Relaxed crystal structures

SiC (P-6m2), relaxed in r2SCAN:
{"group": "P-6m2", "cell": {"a": 3.079, "c": 20.449}, "sites": [["C", "2g", 0, 0, 0.0402], ["Si", "2h", "1/3", "2/3", 0.0723], ["C", "2h", "1/3", "2/3", 0.1644], ["Si", "2i", "2/3", "1/3", 0.1951], ["C", "2i", "2/3", "1/3", 0.2874], ["Si", "2g", 0, 0, 0.3181], ["C", "2g", 0, 0, 0.4103], ["Si", "2h", "1/3", "2/3", 0.4415]]}

SiC (Pbca), relaxed in r2SCAN:
{"group": "Pbca", "cell": {"a": 30.795, "b": 5.331, "c": 5.073}, "sites": [["Si", "8c", 0.0265, 0.088, 0.8245], ["C", "8c", 0.0265, 0.0858, 0.1985], ["Si", "8c", 0.0753, 0.5838, 0.8246], ["C", "8c", 0.0753, 0.5844, 0.1982], ["Si", "8c", 0.1253, 0.0834, 0.8242], ["C", "8c", 0.1252, 0.0833, 0.1996], ["Si", "8c", 0.1751, 0.5833, 0.8242], ["C", "8c", 0.1751, 0.5835, 0.1996], ["Si", "8c", 0.225, 0.0834, 0.8242], ["C", "8c", 0.2251, 0.0834, 0.1996]]}
